Relaxed surfaces of Co2Ga3 (P-3m1)

Miller indices refer to the conventional cell with roughly a = 4.0 Å, c = 4.9 Å. A slab's termination, or an adsorbate's site, needn't be the most stable one. Unless it was free, the lattice is the bulk crystal's, which may come from another functional.

A (02-21) slab (28 Co and 42 Ga atoms, net moment 22.4 μB), relaxed in r2SCAN:
70
Lattice="4.003 0 0 0 20.6242 0 0 0 25.4472" pbc="T T F"
Ga 0 0.532 6.898
Ga 2.001 3.352 7.297
Ga 0 13.893 7.494
Co 2.001 1.045 7.899
Co 0 4.824 7.936
Co 0 11.21 8.037
Co 2.001 15.154 8.021
Ga 2.001 6.093 8.325
Ga 0 16.48 8.265
Ga 2.001 12.762 8.532
Ga 0 8.891 8.598
Ga 0 2.468 8.742
Ga 2.001 19.415 8.709
Co 2.001 10.477 9.108
Co 0 0.148 9.425
Co 2.001 17.069 9.409
Co 0 6.686 9.458
Ga 2.001 8.22 10.229
Ga 0 18.514 10.235
Ga 2.001 1.197 10.282
Ga 0 11.416 10.392
Ga 2.001 14.775 10.392
Ga 0 4.478 10.45
Co 0 16.207 10.934
Co 2.001 5.9 10.974
Co 2.001 12.483 11.108
Co 0 2.192 11.217
Ga 2.001 17.26 11.837
Ga 2.001 3.604 11.921
Ga 0 6.934 11.902
Ga 0 13.88 11.879
Ga 2.001 10.232 11.984
Ga 0 20.521 11.963
Co 2.001 1.32 12.68
Co 2.001 7.936 12.711
Co 0 11.611 12.736
Co 0 18.227 12.767
Ga 0 9.315 13.464
Ga 2.001 12.613 13.545
Ga 0 15.944 13.526
Ga 2.001 19.651 13.484
Ga 0 2.287 13.61
Ga 2.001 5.667 13.569
Co 2.001 17.355 14.23
Co 0 7.064 14.339
Co 2.001 3.34 14.513
Co 0 13.647 14.473
Ga 2.001 15.069 14.997
Ga 0 4.772 15.055
Ga 2.001 8.131 15.055
Ga 2.001 1.033 15.213
Ga 0 11.327 15.218
Ga 0 18.35 15.165
Co 0 2.478 16.038
Co 2.001 12.861 15.989
Co 2.001 19.399 16.023
Co 0 9.07 16.339
Ga 0 0.132 16.738
Ga 2.001 17.079 16.705
Ga 2.001 10.656 16.849
Ga 0 6.785 16.915
Ga 0 13.455 17.122
Ga 2.001 3.068 17.182
Co 0 4.393 17.426
Co 2.001 8.337 17.41
Co 2.001 14.723 17.511
Co 0 18.502 17.548
Ga 2.001 5.654 17.953
Ga 0 16.195 18.15
Ga 2.001 19.015 18.549
